Relaxed structures from a DFT study of SiF4 adsorbed on fluorinated wurtzite ZnO(10-10), with 11.9 F per nm²

They can include metastable forms and reference structures, such as a clean host or a free molecule. Learned potentials proposed many of the starting structures, and made any amorphous part.

A slab (F36O48SiZn64), relaxed in r2SCAN+rVV10 with the first 72 atoms held:
149
Lattice="12.9027 0 0 0 10.3924 0 0 0 30" pbc="T T F"
F 0.228 5.084 5
F 6.679 5.086 5.002
F 0.231 10.291 5
F 6.679 10.28 5.001
F 3.348 4.795 5.56
F 9.8 4.792 5.567
F 3.35 9.99 5.565
F 9.803 9.985 5.575
Zn 5.143 0.086 6.165
Zn 11.598 0.092 6.163
Zn 5.142 5.278 6.165
Zn 11.596 5.282 6.166
Zn 1.609 5.006 6.352
Zn 8.059 5.004 6.354
Zn 1.609 10.204 6.354
Zn 8.057 10.197 6.355
O 4.894 1.881 6.752
O 11.345 1.885 6.753
O 4.891 7.072 6.755
O 11.343 7.074 6.755
F 1.657 1.815 6.924
F 8.106 1.809 6.923
F 1.655 7.01 6.924
F 8.105 7.008 6.924
Zn 6.365 2.623 7.646
Zn 12.816 2.628 7.646
O 0.067 4.546 7.565
O 6.515 4.541 7.564
Zn 6.362 7.818 7.645
Zn 12.815 7.821 7.645
O 0.065 9.74 7.562
O 6.511 9.736 7.564
Zn 3.394 2.386 7.68
Zn 9.843 2.387 7.68
Zn 3.392 7.582 7.68
Zn 9.842 7.583 7.68
F 2.96 4.326 7.984
F 9.396 4.321 7.989
F 2.952 9.521 7.987
F 9.393 9.515 7.994
Zn 0.012 5.168 9.414
Zn 6.463 5.165 9.413
Zn 0.011 10.362 9.412
Zn 6.462 10.361 9.413
O 0.015 1.943 9.505
O 6.466 1.941 9.506
O 0.015 7.141 9.506
O 6.466 7.138 9.506
O 3.229 1.921 9.574
O 9.68 1.92 9.573
O 3.228 7.118 9.574
O 9.68 7.115 9.574
Zn 3.212 5.186 9.766
Zn 9.664 5.185 9.766
Zn 3.213 10.382 9.767
Zn 9.664 10.382 9.767
Zn 1.595 2.583 10.441
Zn 4.875 2.57 10.447
Zn 8.046 2.583 10.441
Zn 11.327 2.569 10.447
Zn 1.595 7.781 10.441
Zn 4.876 7.765 10.447
Zn 8.047 7.78 10.441
Zn 11.326 7.766 10.447
O 1.552 4.545 10.519
O 4.884 4.542 10.481
O 8.002 4.544 10.52
O 11.336 4.541 10.481
O 1.551 9.742 10.519
O 4.884 9.737 10.481
O 8.002 9.741 10.52
O 11.336 9.738 10.481
O 4.88 1.945 12.312
O 7.999 1.907 12.318
O 11.408 1.921 12.303
O 1.56 1.996 12.324
Zn 4.869 5.183 12.339
Zn 11.336 5.209 12.339
O 1.527 7.162 12.31
O 4.876 7.156 12.349
O 8.014 7.162 12.306
Zn 4.934 10.371 12.341
Zn 1.586 0.032 12.353
Zn 1.544 5.197 12.384
Zn 8.031 5.196 12.374
O 11.333 7.179 12.363
Zn 8.041 10.333 12.4
Zn 11.337 10.341 12.361
Zn 9.695 2.505 12.97
Zn 3.198 7.824 13.03
Zn 3.236 2.608 13.089
O 9.7 4.443 13.128
Zn 9.656 7.761 13.149
O 3.208 4.554 13.224
O 3.247 9.757 13.178
O 6.443 4.541 13.27
O 0.025 9.735 13.304
O 9.701 9.711 13.329
Zn 6.446 2.575 13.395
Zn 0.012 2.668 13.391
O 12.866 4.65 13.421
Zn 6.467 7.739 13.433
O 6.472 9.711 13.351
Zn 0.019 7.764 13.461
F 9.328 6.619 14.744
F 9.906 1.926 14.829
F 2.832 6.986 14.803
F 3.126 1.761 14.863
Zn 0.104 0.181 15.033
Zn 9.714 4.667 15.04
Zn 3.346 5.07 15.113
Zn 6.318 5.146 15.137
Zn 3.482 10.209 15.073
Zn 6.29 0.059 15.181
O 6.272 1.986 15.217
O 0.126 2.099 15.233
Zn 9.835 10.2 15.224
Zn 12.784 5.361 15.273
O 6.571 7.062 15.254
O 12.899 7.306 15.379
F 7.975 4.091 15.673
F 1.732 9.669 15.758
F 1.608 4.55 15.906
F 8.094 0.167 16.041
O 4.897 9.561 16.048
O 4.814 4.579 16.089
O 11.204 4.659 16.187
O 11.492 10.313 16.188
F 9.666 8.467 16.364
Zn 8.172 7.226 16.474
Zn 1.685 7.703 16.499
Zn 11.427 1.93 16.633
Zn 7.848 2.199 16.555
Zn 1.436 2.606 16.601
Zn 4.954 2.742 16.595
Zn 5.238 7.795 16.66
Zn 11.782 8.463 16.741
F 3.424 7.302 17.217
F 9.634 2.263 17.29
F 3.163 2.389 17.319
F 9.315 5.689 17.282
Si 11.045 5.382 17.688
F 6.422 2.413 17.824
F 12.865 2.395 17.831
F 6.817 7.603 17.788
F 0.49 8.416 17.81
F 12.682 5.375 17.872
F 11.049 7.004 17.993
F 10.644 4.501 18.919

A slab (F36O48SiZn64), relaxed in r2SCAN+rVV10 with the first 72 atoms held:
149
Lattice="12.9027 0 0 0 10.3924 0 0 0 30" pbc="T T F"
F 0.228 5.084 5
F 6.679 5.086 5.002
F 0.231 10.291 5
F 6.679 10.28 5.001
F 3.348 4.795 5.56
F 9.8 4.792 5.567
F 3.35 9.99 5.565
F 9.803 9.985 5.575
Zn 5.143 0.086 6.165
Zn 11.598 0.092 6.163
Zn 5.142 5.278 6.165
Zn 11.596 5.282 6.166
Zn 1.609 5.006 6.352
Zn 8.059 5.004 6.354
Zn 1.609 10.204 6.354
Zn 8.057 10.197 6.355
O 4.894 1.881 6.752
O 11.345 1.885 6.753
O 4.891 7.072 6.755
O 11.343 7.074 6.755
F 1.657 1.815 6.924
F 8.106 1.809 6.923
F 1.655 7.01 6.924
F 8.105 7.008 6.924
Zn 6.365 2.623 7.646
Zn 12.816 2.628 7.646
O 0.067 4.546 7.565
O 6.515 4.541 7.564
Zn 6.362 7.818 7.645
Zn 12.815 7.821 7.645
O 0.065 9.74 7.562
O 6.511 9.736 7.564
Zn 3.394 2.386 7.68
Zn 9.843 2.387 7.68
Zn 3.392 7.582 7.68
Zn 9.842 7.583 7.68
F 2.96 4.326 7.984
F 9.396 4.321 7.989
F 2.952 9.521 7.987
F 9.393 9.515 7.994
Zn 0.012 5.168 9.414
Zn 6.463 5.165 9.413
Zn 0.011 10.362 9.412
Zn 6.462 10.361 9.413
O 0.015 1.943 9.505
O 6.466 1.941 9.506
O 0.015 7.141 9.506
O 6.466 7.138 9.506
O 3.229 1.921 9.574
O 9.68 1.92 9.573
O 3.228 7.118 9.574
O 9.68 7.115 9.574
Zn 3.212 5.186 9.766
Zn 9.664 5.185 9.766
Zn 3.213 10.382 9.767
Zn 9.664 10.382 9.767
Zn 1.595 2.583 10.441
Zn 4.875 2.57 10.447
Zn 8.046 2.583 10.441
Zn 11.327 2.569 10.447
Zn 1.595 7.781 10.441
Zn 4.876 7.765 10.447
Zn 8.047 7.78 10.441
Zn 11.326 7.766 10.447
O 1.552 4.545 10.519
O 4.884 4.542 10.481
O 8.002 4.544 10.52
O 11.336 4.541 10.481
O 1.551 9.742 10.519
O 4.884 9.737 10.481
O 8.002 9.741 10.52
O 11.336 9.738 10.481
Zn 11.316 0 12.349
O 4.873 1.939 12.335
O 1.534 1.961 12.297
O 8.019 1.971 12.33
Zn 1.584 5.242 12.34
Zn 4.897 5.195 12.322
O 8.031 7.1 12.319
O 1.587 7.2 12.335
O 4.885 7.155 12.313
O 11.402 7.151 12.334
Zn 4.899 10.36 12.346
Zn 1.553 0 12.372
Zn 8.023 0.007 12.381
O 11.293 1.973 12.361
Zn 8.049 5.122 12.414
Zn 11.311 5.17 12.369
Zn 3.206 2.629 13.002
Zn 9.694 7.771 12.999
Zn 3.253 7.819 13.106
Zn 9.642 2.607 13.181
O 0.027 4.524 13.247
O 3.227 4.561 13.188
O 9.677 9.703 13.204
O 3.215 9.761 13.21
O 6.42 4.509 13.272
O 6.461 9.688 13.288
Zn 6.45 2.545 13.441
Zn 0 2.559 13.388
O 9.718 4.554 13.355
Zn 6.469 7.722 13.397
Zn 0.039 7.871 13.396
O 12.882 9.838 13.381
F 2.835 1.826 14.791
F 9.37 1.532 14.895
F 3.314 6.968 14.905
F 9.821 7.143 14.871
Zn 0.118 5.199 15.028
Zn 3.493 4.964 15.07
Zn 9.742 9.963 15.147
Zn 3.348 10.322 15.085
Zn 12.705 0.203 15.238
O 6.453 1.791 15.235
Zn 6.334 5.146 15.16
O 0.274 7.134 15.205
O 6.331 7.062 15.216
Zn 6.3 10.281 15.161
O 12.867 2.133 15.311
Zn 9.68 5.015 15.349
F 7.981 4.019 15.388
F 1.759 4.423 15.822
F 8.001 9.323 15.836
O 11.386 9.319 15.875
F 1.595 9.822 15.878
O 4.765 9.64 16.013
O 4.897 4.363 16.087
O 11.443 5.077 16.106
Zn 11.415 7.139 16.206
Zn 8.08 2.275 16.41
Zn 1.623 2.457 16.492
Zn 4.815 7.806 16.507
Zn 1.423 7.911 16.521
Zn 5.166 2.561 16.645
Zn 7.689 7.486 16.629
Zn 11.703 3.151 16.71
F 8.75 5.97 16.856
F 9.829 2.952 16.996
F 3.356 2.042 17.215
F 9.902 0.123 17.372
F 3.036 7.556 17.37
F 12.351 0.444 17.495
F 10.299 8.084 17.593
Si 11.268 9.558 17.64
F 12.701 8.364 17.689
F 6.742 2.346 17.778
F 0.361 3.109 17.798
F 6.237 7.707 17.836
F 11.223 9.596 19.228
